Relaxed surfaces of TaNb2O6 (P21/c)

Miller indices refer to the conventional cell with roughly a = 17.9 Å, b = 4.9 Å, c = 5.7 Å, beta = 121.6°. A slab's termination, or an adsorbate's site, needn't be the most stable one. Unless it was free, the lattice is the bulk crystal's, which may come from another functional.

A (011) slab with H added as an adsorbate (1 H, 24 Nb, 72 O and 12 Ta atoms), relaxed in r2SCAN with the first 63 atoms held:
109
Lattice="7.4801 0 0 0.2997 16.4311 0 0 0 24.8373" pbc="T T F"
O 5.962 2.602 6.211
O 5.172 5.412 6.236
O 0.129 0.054 6.356
O 3.904 8.165 6.408
O 1.503 13.711 6.438
O 2.724 10.944 6.529
O 1.239 2.219 7.421
Nb 4.478 6.589 7.393
O 3.946 13.167 7.399
O 6.563 14.305 7.399
O 3.846 3.4 7.522
O 0.157 4.955 7.468
O 2.544 5.993 7.473
O 6.25 7.652 7.536
O 5.241 10.493 7.525
O 7.646 11.511 7.498
Ta 0.987 15.22 7.529
O 2.885 15.86 7.525
O 4.968 0.466 7.551
Nb 6.751 1.529 7.563
Nb 5.923 3.984 7.627
O 1.511 8.884 7.62
Nb 3.466 9.488 7.638
Ta 1.989 12.302 7.591
Nb 3.121 1.523 7.783
Nb 0.695 7.016 7.763
Ta 5.8 12.463 7.778
Nb 7.079 9.455 7.922
Nb 1.995 4.027 7.953
Ta 4.71 14.977 7.955
O 5.099 5.53 9.025
O 0.362 16.382 9.039
O 3.848 8.295 9.125
O 2.729 11.081 9.117
O 1.492 13.617 9.102
O 6.178 2.64 9.166
O 3.207 1.287 9.633
O 0.799 6.774 9.63
O 5.891 12.242 9.627
O 1.914 4.125 9.787
O 6.977 9.628 9.782
O 4.627 15.064 9.797
Nb 7.44 0.138 11.044
Nb 5.041 5.624 11.038
O 0.779 2.044 11.145
Nb 2.726 2.63 11.145
O 5.856 7.534 11.136
Nb 0.323 8.114 11.143
O 1.991 9.084 11.142
Ta 2.659 11.091 11.051
O 3.471 13.009 11.144
Ta 5.403 13.591 11.139
Nb 3.563 0.078 11.194
O 5.51 0.658 11.201
O 4.402 3.577 11.153
O 6.965 4.615 11.184
Nb 1.16 5.562 11.192
O 3.107 6.148 11.192
O 4.553 10.108 11.172
Ta 6.264 11.032 11.198
O 0.715 11.614 11.193
O 7.113 14.515 11.165
O 2.195 15.54 11.196
Nb 3.928 8.037 11.128
Nb 6.33 2.557 11.223
Ta 1.533 13.574 11.153
O 1.947 4.114 12.538
O 4.651 15.003 12.541
O 7.016 9.588 12.56
O 3.064 1.351 12.719
O 0.739 6.859 12.712
O 5.809 12.321 12.701
O 0.454 16.315 13.133
O 5.095 5.597 13.221
O 3.933 8.275 13.197
O 2.761 10.984 13.168
O 1.524 13.581 13.167
O 6.141 2.705 13.253
H 6.45 14.155 13.658
Nb 1.827 4.234 14.409
Ta 7.066 9.584 14.396
Nb 6.697 1.047 14.542
Nb 4.862 15.093 14.459
Nb 2.798 1.283 14.578
Nb 0.849 6.625 14.614
Ta 3.303 9.541 14.606
Ta 6.01 12.57 14.61
Nb 0.431 14.843 14.613
O 1.125 2.231 14.654
O 7.385 4.836 14.741
O 2.764 6.088 14.693
Nb 4.628 6.75 14.706
O 1.435 8.815 14.71
Ta 2.239 12.413 14.686
O 4.042 13.166 14.724
O 4.796 0.66 14.778
Nb 5.6 3.862 14.829
O 5.362 10.463 14.759
O 0.29 11.401 14.765
O 2.924 15.851 14.806
O 3.61 3.212 14.867
O 6.476 7.785 14.866
O 0.091 0.004 15.822
O 3.959 8.266 15.795
O 2.81 10.964 15.786
O 1.46 13.619 15.837
O 6.157 14.185 15.764
O 6.203 2.557 15.909
O 5.097 5.396 15.905

A (011) slab (24 Nb, 72 O and 12 Ta atoms), relaxed in r2SCAN with the first 63 atoms held:
108
Lattice="7.4801 0 0 0.2997 16.4311 0 0 0 24.8373" pbc="T T F"
O 5.962 2.602 6.211
O 5.172 5.412 6.236
O 0.129 0.054 6.356
O 3.904 8.165 6.408
O 1.503 13.711 6.438
O 2.724 10.944 6.529
O 1.239 2.219 7.421
Nb 4.478 6.589 7.393
O 3.946 13.167 7.399
O 6.563 14.305 7.399
O 3.846 3.4 7.522
O 0.157 4.955 7.468
O 2.544 5.993 7.473
O 6.25 7.652 7.536
O 5.241 10.493 7.525
O 7.646 11.511 7.498
Ta 0.987 15.22 7.529
O 2.885 15.86 7.525
O 4.968 0.466 7.551
Nb 6.751 1.529 7.563
Nb 5.923 3.984 7.627
O 1.511 8.884 7.62
Nb 3.466 9.488 7.638
Ta 1.989 12.302 7.591
Nb 3.121 1.523 7.783
Nb 0.695 7.016 7.763
Ta 5.8 12.463 7.778
Nb 7.079 9.455 7.922
Nb 1.995 4.027 7.953
Ta 4.71 14.977 7.955
O 5.099 5.53 9.025
O 0.362 16.382 9.039
O 3.848 8.295 9.125
O 2.729 11.081 9.117
O 1.492 13.617 9.102
O 6.178 2.64 9.166
O 3.207 1.287 9.633
O 0.799 6.774 9.63
O 5.891 12.242 9.627
O 1.914 4.125 9.787
O 6.977 9.628 9.782
O 4.627 15.064 9.797
Nb 7.44 0.138 11.044
Nb 5.041 5.624 11.038
O 0.779 2.044 11.145
Nb 2.726 2.63 11.145
O 5.856 7.534 11.136
Nb 0.323 8.114 11.143
O 1.991 9.084 11.142
Ta 2.659 11.091 11.051
O 3.471 13.009 11.144
Ta 5.403 13.591 11.139
Nb 3.563 0.078 11.194
O 5.51 0.658 11.201
O 4.402 3.577 11.153
O 6.965 4.615 11.184
Nb 1.16 5.562 11.192
O 3.107 6.148 11.192
O 4.553 10.108 11.172
Ta 6.264 11.032 11.198
O 0.715 11.614 11.193
O 7.113 14.515 11.165
O 2.195 15.54 11.196
Nb 3.924 8.033 11.127
Nb 6.332 2.567 11.202
Ta 1.524 13.57 11.153
O 1.971 4.098 12.538
O 4.7 14.982 12.511
O 6.981 9.599 12.555
O 3.182 1.398 12.691
O 0.663 6.849 12.727
O 5.822 12.346 12.712
O 0.093 0.015 13.178
O 6.217 2.659 13.204
O 5.075 5.536 13.154
O 3.79 8.204 13.2
O 2.664 10.963 13.168
O 1.493 13.586 13.15
Ta 6.993 9.628 14.389
Nb 4.75 14.967 14.399
Nb 5.057 3.874 14.504
Nb 2.134 4.089 14.474
Nb 3.323 1.624 14.641
O 7.56 4.824 14.595
Nb 0.325 6.62 14.585
Nb 4.145 6.578 14.629
Ta 3.29 9.55 14.641
Ta 5.738 12.555 14.601
Nb 1.035 15.282 14.645
O 1.331 2.234 14.708
O 1.226 8.832 14.68
Ta 2.002 12.344 14.679
O 3.833 13.075 14.706
O 6.707 14.278 14.682
O 2.922 15.867 14.671
O 5.099 0.456 14.815
Nb 6.836 1.535 14.779
O 6.273 7.865 14.806
O 5.141 10.441 14.755
O 7.576 11.471 14.828
O 2.263 6.122 14.913
O 3.472 3.271 15.76
O 5.134 5.544 15.753
O 3.721 8.184 15.794
O 2.605 10.91 15.795
O 1.506 13.743 15.795
O 0.118 0.097 15.863
O 6.216 2.835 15.868
